Relaxed structures from a DFT study of the MnP-type NiSi(010) / 7 H atoms per nm² / MnP-type NiSi(010) junction

They can include metastable forms and reference structures, such as a clean host or a free molecule. Learned potentials proposed many of the starting structures, and made any amorphous part.

The stack (H4Ni55Si55), relaxed in r2SCAN under constraints:
114
Lattice="7.5598 0 0 0.6486 7.5319 0 0 0 35" pbc="T T F"
Si 1.579 0.156 6.5
Si 6.043 0.783 6.5
Ni 2.607 2.285 6.5
Ni 0.377 3.708 6.5
Si 5.684 3.922 6.5
Si 2.587 4.549 6.5
Ni 6.711 6.051 6.5
Ni 4.482 7.474 6.5
Ni 0 0 8.172
Si 4.124 1.502 8.172
Si 1.027 2.13 8.172
Ni 6.333 2.343 8.172
Ni 4.104 3.766 8.172
Si 0.668 5.268 8.172
Si 5.132 5.896 8.172
Ni 2.878 6.109 8.172
Si 1.579 0.156 9.844
Si 6.043 0.783 9.844
Ni 2.607 2.285 9.844
Ni 0.377 3.708 9.844
Si 5.684 3.922 9.844
Si 2.587 4.549 9.844
Ni 6.711 6.051 9.844
Ni 4.482 7.474 9.844
Ni 7.552 0 11.526
Si 4.128 1.506 11.5
Si 1.026 2.125 11.498
Ni 6.33 2.344 11.515
Ni 4.108 3.775 11.528
Si 0.654 5.276 11.516
Si 5.149 5.894 11.526
Ni 2.879 6.109 11.512
Ni 2.618 2.292 13.149
Si 1.598 0.164 13.166
Si 6.032 0.776 13.182
Ni 0.376 3.7 13.156
Si 5.689 3.935 13.192
Si 2.565 4.555 13.182
Ni 4.484 7.468 13.155
Ni 6.695 6.041 13.276
Si 4.117 1.514 14.82
Si 1.039 2.11 14.814
Ni 6.343 2.342 14.835
Ni 4.098 3.754 14.817
Ni 0.654 7.526 14.81
Si 0.661 5.249 14.865
Si 5.136 5.942 14.942
Ni 2.883 6.098 14.862
H 5.841 5.458 16.386
Ni 3.787 0.022 16.461
Si 1.523 0.126 16.5
Si 6.047 0.66 16.474
Ni 2.575 2.254 16.52
Ni 0.405 3.659 16.507
Si 5.69 3.821 16.508
Si 2.587 4.511 16.483
H 4.365 6.958 18.122
Si 4.167 1.48 18.168
Si 1.025 2.081 18.203
Ni 6.345 2.335 18.19
Ni 4.109 3.719 18.171
Si 0.76 5.17 18.173
H 4.4 5.245 18.209
Ni 2.953 6.06 18.163
H 6.96 6.375 18.213
Ni 8.186 7.482 18.192
Ni 2.625 2.265 19.841
Si 5.699 3.963 19.815
Si 1.593 0.138 19.86
Si 6.035 0.771 19.876
Ni 0.391 3.686 19.867
Si 2.599 4.519 19.863
Ni 6.794 6.036 19.862
Ni 4.496 7.478 19.861
Ni 0.031 0.002 21.533
Si 4.134 1.498 21.513
Si 1.049 2.117 21.521
Ni 6.347 2.344 21.512
Ni 4.129 3.755 21.51
Si 0.698 5.268 21.523
Si 5.168 5.884 21.456
Ni 2.909 6.095 21.503
Si 1.614 0.148 23.187
Si 6.061 0.777 23.18
Ni 2.637 2.277 23.186
Ni 0.402 3.698 23.178
Si 5.705 3.924 23.177
Si 2.615 4.542 23.181
Ni 6.733 6.042 23.166
Ni 4.514 7.455 23.167
Si 4.148 1.494 24.847
Si 1.052 2.121 24.847
Ni 6.358 2.335 24.847
Ni 4.129 3.758 24.847
Si 0.693 5.26 24.847
Si 5.156 5.887 24.847
Ni 2.903 6.101 24.847
Ni 0.673 7.523 24.847
Si 1.604 0.147 26.519
Si 6.068 0.775 26.519
Ni 2.631 2.277 26.519
Ni 0.402 3.7 26.519
Si 5.708 3.913 26.519
Si 2.612 4.54 26.519
Ni 6.736 6.043 26.519
Ni 4.506 7.466 26.519
Si 4.148 1.494 28.191
Si 1.052 2.121 28.191
Ni 6.358 2.335 28.191
Ni 4.129 3.758 28.191
Si 0.693 5.26 28.191
Si 5.156 5.887 28.191
Ni 2.903 6.101 28.191
Ni 0.673 7.523 28.191

The stack (H4Ni55Si55), relaxed in r2SCAN under constraints:
114
Lattice="7.5598 0 0 0.6486 7.5319 0 0 0 35" pbc="T T F"
Si 1.579 0.156 6.5
Si 6.043 0.783 6.5
Ni 2.607 2.285 6.5
Ni 0.377 3.708 6.5
Si 5.684 3.922 6.5
Si 2.587 4.549 6.5
Ni 6.711 6.051 6.5
Ni 4.482 7.474 6.5
Ni 0 0 8.172
Si 4.124 1.502 8.172
Si 1.027 2.13 8.172
Ni 6.333 2.343 8.172
Ni 4.104 3.766 8.172
Si 0.668 5.268 8.172
Si 5.132 5.896 8.172
Ni 2.878 6.109 8.172
Si 1.579 0.156 9.844
Si 6.043 0.783 9.844
Ni 2.607 2.285 9.844
Ni 0.377 3.708 9.844
Si 5.684 3.922 9.844
Si 2.587 4.549 9.844
Ni 6.711 6.051 9.844
Ni 4.482 7.474 9.844
Ni 7.555 0 11.523
Si 4.125 1.497 11.511
Si 1.029 2.129 11.502
Ni 6.332 2.343 11.507
Ni 4.1 3.771 11.518
Si 0.656 5.276 11.516
Si 5.141 5.898 11.524
Ni 2.88 6.113 11.517
Si 1.601 0.175 13.166
Si 6.041 0.774 13.177
Ni 2.62 2.295 13.158
Ni 0.377 3.712 13.166
Si 5.685 3.906 13.168
Si 2.562 4.562 13.188
Ni 4.496 7.466 13.202
Ni 6.69 6.043 13.252
Ni 0.015 0.02 14.815
Si 4.14 1.524 14.838
Si 1.052 2.132 14.826
Ni 6.359 2.34 14.825
Ni 4.089 3.761 14.835
Si 0.605 5.28 14.881
Si 5.11 5.846 14.889
Ni 2.859 6.123 14.861
H 5.606 6.416 16.397
Ni 3.844 0.006 16.498
Si 1.542 0.151 16.508
Si 6.117 0.783 16.517
Ni 2.604 2.276 16.526
Ni 0.384 3.703 16.522
Si 5.71 3.876 16.489
Si 2.568 4.543 16.49
H 4.402 5.299 18.143
Si 4.191 1.533 18.191
Si 1.046 2.122 18.215
Ni 6.364 2.386 18.22
Ni 4.127 3.772 18.164
Si 0.754 5.205 18.192
Ni 2.944 6.098 18.173
H 6.982 6.414 18.242
H 4.328 7.035 18.194
Ni 0.654 7.523 18.216
Si 5.705 4.011 19.832
Si 1.606 0.179 19.885
Si 6.054 0.815 19.899
Ni 2.638 2.31 19.856
Ni 0.405 3.726 19.886
Si 2.617 4.563 19.878
Ni 6.806 6.081 19.883
Ni 4.508 7.528 19.884
Si 4.149 1.547 21.534
Si 1.063 2.161 21.54
Ni 6.361 2.391 21.532
Ni 4.141 3.801 21.531
Si 0.714 5.31 21.54
Si 5.18 5.929 21.474
Ni 2.922 6.139 21.524
Ni 0.043 0.045 21.554
Si 1.628 0.194 23.207
Si 6.074 0.822 23.2
Ni 2.651 2.321 23.205
Ni 0.415 3.742 23.197
Si 5.719 3.97 23.197
Si 2.627 4.586 23.201
Ni 6.746 6.086 23.184
Ni 4.528 7.499 23.186
Ni 0.038 0.037 24.865
Si 4.161 1.539 24.865
Si 1.065 2.166 24.865
Ni 6.371 2.38 24.865
Ni 4.142 3.803 24.865
Si 0.706 5.305 24.865
Si 5.169 5.932 24.865
Ni 2.916 6.146 24.865
Si 1.617 0.192 26.537
Si 6.081 0.82 26.537
Ni 2.645 2.322 26.537
Ni 0.415 3.745 26.537
Si 5.721 3.958 26.537
Si 2.625 4.585 26.537
Ni 6.749 6.088 26.537
Ni 4.519 7.511 26.537
Ni 0.038 0.037 28.209
Si 4.161 1.539 28.209
Si 1.065 2.166 28.209
Ni 6.371 2.38 28.209
Ni 4.142 3.803 28.209
Si 0.706 5.305 28.209
Si 5.169 5.932 28.209
Ni 2.916 6.146 28.209

The stack (H4Ni55Si55), relaxed in r2SCAN under constraints:
114
Lattice="7.5598 0 0 0.6486 7.5319 0 0 0 35" pbc="T T F"
Si 1.579 0.156 6.5
Si 6.043 0.783 6.5
Ni 2.607 2.285 6.5
Ni 0.377 3.708 6.5
Si 5.684 3.922 6.5
Si 2.587 4.549 6.5
Ni 6.711 6.051 6.5
Ni 4.482 7.474 6.5
Ni 0 0 8.172
Si 4.124 1.502 8.172
Si 1.027 2.13 8.172
Ni 6.333 2.343 8.172
Ni 4.104 3.766 8.172
Si 0.668 5.268 8.172
Si 5.132 5.896 8.172
Ni 2.878 6.109 8.172
Si 1.579 0.156 9.844
Si 6.043 0.783 9.844
Ni 2.607 2.285 9.844
Ni 0.377 3.708 9.844
Si 5.684 3.922 9.844
Si 2.587 4.549 9.844
Ni 6.711 6.051 9.844
Ni 4.482 7.474 9.844
Ni 7.556 0.001 11.526
Si 4.126 1.497 11.511
Si 1.028 2.132 11.503
Ni 6.333 2.342 11.508
Ni 4.098 3.77 11.514
Si 0.659 5.275 11.517
Si 5.139 5.896 11.521
Ni 2.879 6.113 11.515
Si 1.607 0.175 13.167
Si 6.039 0.777 13.182
Ni 2.619 2.298 13.155
Ni 0.376 3.714 13.174
Si 5.683 3.903 13.165
Si 2.566 4.566 13.192
Ni 6.694 6.044 13.241
Ni 4.498 7.464 13.199
Ni 0.02 0.023 14.806
Si 4.123 1.521 14.841
Si 1.048 2.134 14.824
Ni 6.347 2.335 14.84
Ni 4.088 3.757 14.831
Si 0.606 5.285 14.884
Si 5.119 5.847 14.881
Ni 2.872 6.121 14.873
H 5.722 6.602 16.35
Ni 3.831 0.008 16.516
Si 1.535 0.153 16.511
Si 6.122 0.755 16.516
Ni 2.602 2.281 16.526
Ni 0.388 3.707 16.528
Si 5.726 3.931 16.479
Si 2.572 4.548 16.506
H 4.952 4.98 17.625
Ni 7.554 0.005 18.227
Si 4.188 1.549 18.185
Si 1.049 2.129 18.218
Ni 6.368 2.361 18.203
Ni 4.141 3.789 18.172
Si 0.751 5.21 18.198
Ni 2.877 6.128 18.167
H 6.986 6.414 18.247
H 4.354 6.88 18.198
Ni 4.508 7.51 19.842
Si 1.611 0.175 19.882
Si 6.049 0.808 19.897
Ni 2.643 2.317 19.853
Ni 0.413 3.727 19.884
Si 5.708 3.986 19.856
Si 2.655 4.583 19.857
Ni 6.803 6.069 19.888
Si 4.146 1.528 21.52
Si 1.065 2.156 21.535
Ni 6.361 2.381 21.535
Ni 4.14 3.789 21.546
Si 0.726 5.305 21.534
Si 5.177 5.926 21.472
Ni 2.926 6.137 21.531
Ni 0.045 0.041 21.552
Si 1.629 0.19 23.206
Si 6.073 0.812 23.198
Ni 2.652 2.311 23.202
Ni 0.419 3.735 23.192
Si 5.725 3.965 23.198
Si 2.626 4.577 23.201
Ni 6.75 6.079 23.18
Ni 4.529 7.492 23.185
Ni 0.04 0.029 24.862
Si 4.164 1.532 24.862
Si 1.068 2.159 24.862
Ni 6.374 2.373 24.862
Ni 4.144 3.795 24.862
Si 0.708 5.298 24.862
Si 5.172 5.925 24.862
Ni 2.918 6.138 24.862
Si 1.619 0.185 26.534
Si 6.083 0.812 26.534
Ni 2.647 2.315 26.534
Ni 0.418 3.738 26.534
Si 5.724 3.951 26.534
Si 2.628 4.578 26.534
Ni 6.751 6.081 26.534
Ni 4.522 7.504 26.534
Ni 0.04 0.029 28.206
Si 4.164 1.532 28.206
Si 1.068 2.159 28.206
Ni 6.374 2.373 28.206
Ni 4.144 3.795 28.206
Si 0.708 5.298 28.206
Si 5.172 5.925 28.206
Ni 2.918 6.138 28.206

The stack (H4Ni55Si55), relaxed in r2SCAN under constraints:
114
Lattice="7.5598 0 0 0.6486 7.5319 0 0 0 35" pbc="T T F"
Si 1.579 0.156 6.5
Si 6.043 0.783 6.5
Ni 2.607 2.285 6.5
Ni 0.377 3.708 6.5
Si 5.684 3.922 6.5
Si 2.587 4.549 6.5
Ni 6.711 6.051 6.5
Ni 4.482 7.474 6.5
Ni 0 0 8.172
Si 4.124 1.502 8.172
Si 1.027 2.13 8.172
Ni 6.333 2.343 8.172
Ni 4.104 3.766 8.172
Si 0.668 5.268 8.172
Si 5.132 5.896 8.172
Ni 2.878 6.109 8.172
Si 1.579 0.156 9.844
Si 6.043 0.783 9.844
Ni 2.607 2.285 9.844
Ni 0.377 3.708 9.844
Si 5.684 3.922 9.844
Si 2.587 4.549 9.844
Ni 6.711 6.051 9.844
Ni 4.482 7.474 9.844
Ni 7.552 0 11.526
Si 4.129 1.506 11.5
Si 1.025 2.126 11.498
Ni 6.33 2.345 11.513
Ni 4.109 3.775 11.53
Si 0.654 5.277 11.516
Si 5.148 5.892 11.526
Ni 2.88 6.109 11.511
Ni 2.62 2.296 13.147
Si 1.604 0.168 13.16
Si 6.033 0.78 13.185
Ni 0.373 3.699 13.156
Si 5.688 3.925 13.2
Si 2.563 4.558 13.183
Ni 4.487 7.468 13.155
Ni 6.693 6.038 13.272
Si 4.13 1.521 14.814
Si 1.037 2.114 14.809
Ni 4.09 3.759 14.822
Ni 0.658 7.528 14.791
Ni 6.343 2.328 14.857
Si 0.655 5.251 14.86
Si 5.13 5.931 14.933
Ni 2.875 6.099 14.867
Ni 3.783 0.024 16.431
H 5.853 5.46 16.372
Si 1.518 0.144 16.492
Si 6.074 0.577 16.506
Ni 2.584 2.264 16.504
Ni 0.397 3.664 16.511
Si 5.685 3.827 16.508
Si 2.547 4.514 16.492
H 4.327 5.228 17.922
Si 4.183 1.487 18.136
Ni 2.93 6.061 18.142
H 4.26 7.036 18.06
Si 1.056 2.092 18.207
Ni 6.365 2.334 18.168
Ni 4.109 3.713 18.172
Si 0.645 5.252 18.16
Ni 0.677 7.507 18.213
H 5.525 6.287 19.073
Si 6.103 0.774 19.844
Ni 2.665 2.253 19.846
Si 5.717 3.928 19.815
Si 2.594 4.52 19.833
Ni 4.546 7.432 19.813
Si 1.628 0.132 19.862
Ni 0.401 3.685 19.859
Ni 6.782 6.038 19.904
Si 4.177 1.473 21.503
Si 1.075 2.108 21.515
Ni 6.375 2.326 21.512
Ni 4.15 3.742 21.495
Si 0.732 5.244 21.529
Si 5.175 5.854 21.532
Ni 2.931 6.084 21.501
Ni 0.703 7.514 21.531
Si 1.634 0.133 23.19
Si 6.089 0.765 23.186
Ni 2.66 2.26 23.182
Ni 0.429 3.681 23.183
Si 5.729 3.894 23.182
Si 2.642 4.525 23.184
Ni 6.762 6.027 23.183
Ni 4.535 7.449 23.179
Si 4.174 1.479 24.854
Si 1.078 2.107 24.854
Ni 6.384 2.32 24.854
Ni 4.154 3.743 24.854
Si 0.718 5.245 24.854
Si 5.182 5.873 24.854
Ni 2.928 6.086 24.854
Ni 0.699 7.509 24.854
Si 1.63 0.133 26.526
Si 6.093 0.76 26.526
Ni 2.657 2.262 26.526
Ni 0.428 3.685 26.526
Si 5.734 3.899 26.526
Si 2.638 4.526 26.526
Ni 6.761 6.028 26.526
Ni 4.532 7.451 26.526
Si 4.174 1.479 28.198
Si 1.078 2.107 28.198
Ni 6.384 2.32 28.198
Ni 4.154 3.743 28.198
Si 0.718 5.245 28.198
Si 5.182 5.873 28.198
Ni 2.928 6.086 28.198
Ni 0.699 7.509 28.198

The stack (H4Ni55Si55), relaxed in r2SCAN under constraints:
114
Lattice="7.5598 0 0 0.6486 7.5319 0 0 0 35" pbc="T T F"
Si 1.579 0.156 6.5
Si 6.043 0.783 6.5
Ni 2.607 2.285 6.5
Ni 0.377 3.708 6.5
Si 5.684 3.922 6.5
Si 2.587 4.549 6.5
Ni 6.711 6.051 6.5
Ni 4.482 7.474 6.5
Ni 0 0 8.172
Si 4.124 1.502 8.172
Si 1.027 2.13 8.172
Ni 6.333 2.343 8.172
Ni 4.104 3.766 8.172
Si 0.668 5.268 8.172
Si 5.132 5.896 8.172
Ni 2.878 6.109 8.172
Si 1.579 0.156 9.844
Si 6.043 0.783 9.844
Ni 2.607 2.285 9.844
Ni 0.377 3.708 9.844
Si 5.684 3.922 9.844
Si 2.587 4.549 9.844
Ni 6.711 6.051 9.844
Ni 4.482 7.474 9.844
Ni 7.554 0.001 11.525
Si 4.127 1.495 11.512
Si 1.026 2.132 11.5
Ni 6.331 2.344 11.508
Ni 4.1 3.77 11.517
Si 0.656 5.276 11.516
Si 5.141 5.895 11.524
Ni 2.881 6.113 11.514
Ni 2.618 2.3 13.148
Si 1.613 0.178 13.156
Si 6.043 0.78 13.184
Ni 0.374 3.714 13.171
Si 5.682 3.896 13.178
Si 2.565 4.568 13.189
Ni 6.689 6.041 13.248
Ni 4.503 7.463 13.202
Ni 0.027 0.021 14.787
Si 4.143 1.537 14.824
Si 1.05 2.137 14.818
Ni 4.075 3.763 14.83
Ni 6.353 2.323 14.863
Si 0.604 5.286 14.876
Si 5.122 5.834 14.904
Ni 2.866 6.124 14.868
H 5.722 6.593 16.405
Ni 3.831 0.015 16.459
Si 1.536 0.167 16.497
Si 6.159 0.689 16.541
Ni 2.613 2.286 16.508
Ni 0.38 3.709 16.522
Si 5.711 3.922 16.48
Si 2.533 4.542 16.494
H 4.343 5.277 17.838
Ni 2.933 6.094 18.14
H 4.231 7.111 18.121
Ni 0.06 0.015 18.238
Si 4.201 1.55 18.154
Si 1.077 2.133 18.213
Ni 6.38 2.381 18.175
Ni 4.134 3.773 18.162
Si 0.642 5.294 18.171
H 5.523 6.307 19.101
Si 5.728 3.972 19.823
Si 2.618 4.566 19.84
Ni 4.564 7.48 19.82
Si 1.65 0.174 19.88
Si 6.123 0.82 19.855
Ni 2.681 2.3 19.856
Ni 0.418 3.727 19.864
Ni 6.796 6.081 19.916
Ni 0.07 0.024 21.542
Si 4.196 1.519 21.513
Si 1.091 2.152 21.526
Ni 6.393 2.373 21.522
Ni 4.166 3.788 21.509
Si 0.751 5.285 21.535
Si 5.191 5.899 21.544
Ni 2.949 6.128 21.514
Si 1.651 0.178 23.2
Si 6.106 0.809 23.196
Ni 2.678 2.303 23.191
Ni 0.447 3.725 23.192
Si 5.748 3.939 23.193
Si 2.658 4.568 23.195
Ni 6.781 6.071 23.19
Ni 4.552 7.493 23.188
Ni 0.068 0.021 24.863
Si 4.191 1.524 24.863
Si 1.095 2.151 24.863
Ni 6.401 2.364 24.863
Ni 4.172 3.787 24.863
Si 0.736 5.289 24.863
Si 5.199 5.917 24.863
Ni 2.946 6.13 24.863
Si 1.647 0.177 26.535
Si 6.111 0.804 26.535
Ni 2.674 2.307 26.535
Ni 0.445 3.729 26.535
Si 5.751 3.943 26.535
Si 2.655 4.57 26.535
Ni 6.779 6.072 26.535
Ni 4.549 7.495 26.535
Ni 0.068 0.021 28.207
Si 4.191 1.524 28.207
Si 1.095 2.151 28.207
Ni 6.401 2.364 28.207
Ni 4.172 3.787 28.207
Si 0.736 5.289 28.207
Si 5.199 5.917 28.207
Ni 2.946 6.13 28.207

The stack (H4Ni55Si55), relaxed in r2SCAN under constraints:
114
Lattice="7.5598 0 0 0.6486 7.5319 0 0 0 35" pbc="T T F"
Si 1.579 0.156 6.5
Si 6.043 0.783 6.5
Ni 2.607 2.285 6.5
Ni 0.377 3.708 6.5
Si 5.684 3.922 6.5
Si 2.587 4.549 6.5
Ni 6.711 6.051 6.5
Ni 4.482 7.474 6.5
Ni 0 0 8.172
Si 4.124 1.502 8.172
Si 1.027 2.13 8.172
Ni 6.333 2.343 8.172
Ni 4.104 3.766 8.172
Si 0.668 5.268 8.172
Si 5.132 5.896 8.172
Ni 2.878 6.109 8.172
Si 1.579 0.156 9.844
Si 6.043 0.783 9.844
Ni 2.607 2.285 9.844
Ni 0.377 3.708 9.844
Si 5.684 3.922 9.844
Si 2.587 4.549 9.844
Ni 6.711 6.051 9.844
Ni 4.482 7.474 9.844
Ni 7.557 0.002 11.518
Si 4.118 1.502 11.512
Si 1.032 2.117 11.509
Ni 6.331 2.342 11.522
Ni 4.1 3.769 11.505
Si 0.67 5.279 11.502
Si 5.132 5.901 11.513
Ni 2.872 6.117 11.524
Ni 0.381 3.709 13.142
Si 1.562 0.169 13.213
Si 6.028 0.764 13.169
Ni 2.611 2.28 13.184
Si 5.676 3.939 13.162
Si 2.586 4.542 13.177
Ni 6.715 6.052 13.205
Ni 4.473 7.47 13.187
Ni 6.349 2.364 14.751
Ni 4.098 3.742 14.839
Si 0.674 5.232 14.829
Si 5.093 5.865 14.833
Ni 2.853 6.111 14.842
Si 4.129 1.487 14.874
Si 1.046 2.173 14.864
Ni 0.015 0.012 14.951
H 6.487 1.06 15.566
Ni 2.634 2.293 16.545
Ni 0.374 3.716 16.548
Si 5.687 3.887 16.491
Si 2.566 4.553 16.526
Ni 6.691 6.021 16.476
H 7.9 7.143 16.543
Ni 4.433 7.444 16.52
Si 1.56 0.165 16.667
H 5.993 7.438 16.722
H 5.906 1.334 17.419
Si 4.21 1.523 18.133
Si 0.961 2.087 18.192
Ni 4.111 3.795 18.189
Si 0.655 5.413 18.2
Si 5.164 5.883 18.188
Ni 2.894 6.088 18.194
Ni 6.32 2.465 18.297
Si 1.566 0.15 19.726
Si 6.104 0.804 19.847
Ni 2.619 2.294 19.819
Ni 0.376 3.745 19.845
Ni 4.51 7.505 19.8
Si 5.667 3.982 19.91
Si 2.58 4.549 19.857
Ni 6.706 6.077 19.869
Ni 0.034 0.027 21.45
Si 4.129 1.516 21.489
Si 1.051 2.156 21.496
Ni 6.349 2.365 21.528
Ni 4.092 3.781 21.544
Si 0.683 5.294 21.504
Si 5.115 5.921 21.521
Ni 2.877 6.144 21.515
Si 1.581 0.185 23.168
Si 6.056 0.799 23.171
Ni 2.617 2.306 23.175
Ni 0.388 3.729 23.173
Si 5.694 3.949 23.186
Si 2.588 4.575 23.184
Ni 6.726 6.074 23.166
Ni 4.489 7.497 23.176
Ni 0.007 0.024 24.843
Si 4.131 1.527 24.843
Si 1.035 2.154 24.843
Ni 6.341 2.367 24.843
Ni 4.112 3.79 24.843
Si 0.675 5.293 24.843
Si 5.139 5.92 24.843
Ni 2.885 6.133 24.843
Si 1.587 0.18 26.515
Si 6.05 0.807 26.515
Ni 2.614 2.31 26.515
Ni 0.385 3.732 26.515
Si 5.691 3.946 26.515
Si 2.595 4.573 26.515
Ni 6.718 6.075 26.515
Ni 4.489 7.498 26.515
Ni 0.007 0.024 28.187
Si 4.131 1.527 28.187
Si 1.035 2.154 28.187
Ni 6.341 2.367 28.187
Ni 4.112 3.79 28.187
Si 0.675 5.293 28.187
Si 5.139 5.92 28.187
Ni 2.885 6.133 28.187

The stack (H4Ni55Si55), relaxed in r2SCAN under constraints:
114
Lattice="7.5598 0 0 0.6486 7.5319 0 0 0 35" pbc="T T F"
Si 1.579 0.156 6.5
Si 6.043 0.783 6.5
Ni 2.607 2.285 6.5
Ni 0.377 3.708 6.5
Si 5.684 3.922 6.5
Si 2.587 4.549 6.5
Ni 6.711 6.051 6.5
Ni 4.482 7.474 6.5
Ni 0 0 8.172
Si 4.124 1.502 8.172
Si 1.027 2.13 8.172
Ni 6.333 2.343 8.172
Ni 4.104 3.766 8.172
Si 0.668 5.268 8.172
Si 5.132 5.896 8.172
Ni 2.878 6.109 8.172
Si 1.579 0.156 9.844
Si 6.043 0.783 9.844
Ni 2.607 2.285 9.844
Ni 0.377 3.708 9.844
Si 5.684 3.922 9.844
Si 2.587 4.549 9.844
Ni 6.711 6.051 9.844
Ni 4.482 7.474 9.844
Ni 7.553 0 11.521
Si 4.124 1.496 11.511
Si 1.024 2.129 11.501
Ni 6.329 2.341 11.511
Ni 4.101 3.768 11.511
Si 0.657 5.274 11.517
Si 5.141 5.894 11.523
Ni 2.88 6.112 11.515
Si 1.601 0.177 13.161
Si 6.044 0.773 13.187
Ni 2.612 2.295 13.15
Ni 0.374 3.712 13.176
Si 5.679 3.899 13.174
Si 2.565 4.558 13.181
Ni 6.7 6.039 13.241
Ni 4.497 7.463 13.194
Ni 0.026 0.018 14.809
Si 4.127 1.537 14.821
Si 1.045 2.135 14.828
Ni 4.077 3.763 14.837
Ni 2.857 6.115 14.839
Ni 6.345 2.335 14.855
Si 0.617 5.279 14.889
Si 5.122 5.824 14.874
H 5.821 6.753 16.334
Ni 4.463 7.507 16.446
Si 1.533 0.15 16.521
Si 6.137 0.767 16.527
Ni 2.594 2.259 16.518
Ni 0.397 3.712 16.536
Si 5.71 3.926 16.514
Si 2.604 4.535 16.528
H 4.319 6.2 17.386
Si 4.143 1.481 18.2
Si 1.049 2.132 18.23
Ni 6.35 2.358 18.215
Ni 4.122 3.708 18.17
Si 0.776 5.208 18.211
Ni 2.996 6.108 18.21
Ni 0.665 7.515 18.243
H 7.004 6.412 18.253
H 4.429 6.227 18.988
Si 5.685 3.986 19.824
Si 1.602 0.18 19.907
Si 6.032 0.81 19.906
Ni 2.625 2.29 19.896
Ni 0.4 3.73 19.893
Si 2.649 4.546 19.876
Ni 6.769 6.069 19.899
Ni 4.491 7.499 19.942
Ni 6.348 2.385 21.544
Si 0.703 5.3 21.548
Si 5.169 5.905 21.527
Ni 0.024 0.033 21.562
Si 4.146 1.545 21.571
Si 1.046 2.153 21.558
Ni 4.131 3.797 21.552
Ni 2.899 6.127 21.576
Si 1.606 0.185 23.226
Si 6.067 0.809 23.218
Ni 2.632 2.31 23.226
Ni 0.401 3.731 23.214
Si 5.707 3.954 23.221
Si 2.608 4.569 23.23
Ni 6.739 6.074 23.212
Ni 4.512 7.49 23.211
Ni 0.024 0.023 24.887
Si 4.147 1.525 24.887
Si 1.051 2.153 24.887
Ni 6.357 2.366 24.887
Ni 4.128 3.789 24.887
Si 0.692 5.291 24.887
Si 5.155 5.919 24.887
Ni 2.902 6.132 24.887
Si 1.603 0.179 26.559
Si 6.067 0.806 26.559
Ni 2.63 2.308 26.559
Ni 0.401 3.731 26.559
Si 5.707 3.945 26.559
Si 2.611 4.572 26.559
Ni 6.735 6.074 26.559
Ni 4.505 7.497 26.559
Ni 0.024 0.023 28.231
Si 4.147 1.525 28.231
Si 1.051 2.153 28.231
Ni 6.357 2.366 28.231
Ni 4.128 3.789 28.231
Si 0.692 5.291 28.231
Si 5.155 5.919 28.231
Ni 2.902 6.132 28.231

The stack (H4Ni55Si55), relaxed in r2SCAN under constraints:
114
Lattice="7.5598 0 0 0.6486 7.5319 0 0 0 35" pbc="T T F"
Si 1.579 0.156 6.5
Si 6.043 0.783 6.5
Ni 2.607 2.285 6.5
Ni 0.377 3.708 6.5
Si 5.684 3.922 6.5
Si 2.587 4.549 6.5
Ni 6.711 6.051 6.5
Ni 4.482 7.474 6.5
Ni 0 0 8.172
Si 4.124 1.502 8.172
Si 1.027 2.13 8.172
Ni 6.333 2.343 8.172
Ni 4.104 3.766 8.172
Si 0.668 5.268 8.172
Si 5.132 5.896 8.172
Ni 2.878 6.109 8.172
Si 1.579 0.156 9.844
Si 6.043 0.783 9.844
Ni 2.607 2.285 9.844
Ni 0.377 3.708 9.844
Si 5.684 3.922 9.844
Si 2.587 4.549 9.844
Ni 6.711 6.051 9.844
Ni 4.482 7.474 9.844
Ni 7.55 0.008 11.518
Si 4.136 1.504 11.508
Si 1.024 2.122 11.506
Ni 6.33 2.346 11.52
Ni 4.105 3.766 11.515
Si 0.674 5.273 11.499
Si 5.127 5.892 11.501
Ni 2.874 6.115 11.513
Si 1.579 0.167 13.177
Si 6.046 0.804 13.227
Ni 2.609 2.281 13.177
Ni 0.378 3.698 13.158
Si 5.699 3.91 13.188
Si 2.579 4.542 13.168
Ni 6.714 6.054 13.152
Ni 4.481 7.479 13.163
Ni 0.008 0.001 14.843
Si 1.012 2.133 14.848
Ni 4.107 3.774 14.816
Si 0.682 5.255 14.812
Si 5.098 5.914 14.804
Ni 2.855 6.111 14.817
Si 4.145 1.489 14.861
Ni 6.329 2.349 14.951
H 6.27 0.022 15.829
Ni 6.703 6.09 16.407
H 6.059 1.891 16.527
Ni 2.643 2.319 16.464
Ni 0.38 3.755 16.541
Si 5.668 3.994 16.479
Si 2.578 4.574 16.501
Ni 4.423 7.455 16.486
Si 1.577 0.172 16.565
H 7.674 6.811 17.379
Si 4.146 1.5 18.095
Si 1.049 2.137 18.113
Ni 6.301 2.385 18.089
Si 5.162 5.952 18.136
Ni 4.11 3.79 18.151
Si 0.663 5.446 18.17
Ni 2.885 6.103 18.175
H 7.043 1.052 18.316
Si 1.564 0.131 19.717
Si 6.007 0.764 19.804
Ni 2.592 2.284 19.795
Ni 0.364 3.736 19.753
Si 5.659 3.934 19.829
Si 2.584 4.543 19.817
Ni 4.475 7.475 19.797
Ni 6.678 6.023 19.893
Ni 7.558 0.014 21.39
Si 1.002 2.147 21.446
Si 4.098 1.496 21.464
Ni 6.314 2.342 21.45
Ni 4.07 3.751 21.495
Si 0.668 5.259 21.466
Si 5.077 5.871 21.502
Ni 2.851 6.118 21.487
Si 1.542 0.162 23.121
Si 6.031 0.78 23.125
Ni 2.581 2.28 23.129
Ni 0.359 3.7 23.135
Si 5.667 3.912 23.143
Si 2.559 4.546 23.146
Ni 6.697 6.051 23.117
Ni 4.457 7.474 23.136
Si 4.1 1.501 24.802
Si 1.004 2.128 24.802
Ni 6.31 2.342 24.802
Ni 4.081 3.765 24.802
Si 0.645 5.267 24.802
Si 5.108 5.894 24.802
Ni 2.854 6.108 24.802
Ni 8.185 7.531 24.802
Si 1.556 0.154 26.474
Si 6.019 0.782 26.474
Ni 2.583 2.284 26.474
Ni 0.354 3.707 26.474
Si 5.66 3.92 26.474
Si 2.564 4.548 26.474
Ni 6.687 6.05 26.474
Ni 4.458 7.473 26.474
Si 4.1 1.501 28.146
Si 1.004 2.128 28.146
Ni 6.31 2.342 28.146
Ni 4.081 3.765 28.146
Si 0.645 5.267 28.146
Si 5.108 5.894 28.146
Ni 2.854 6.108 28.146
Ni 8.185 7.531 28.146
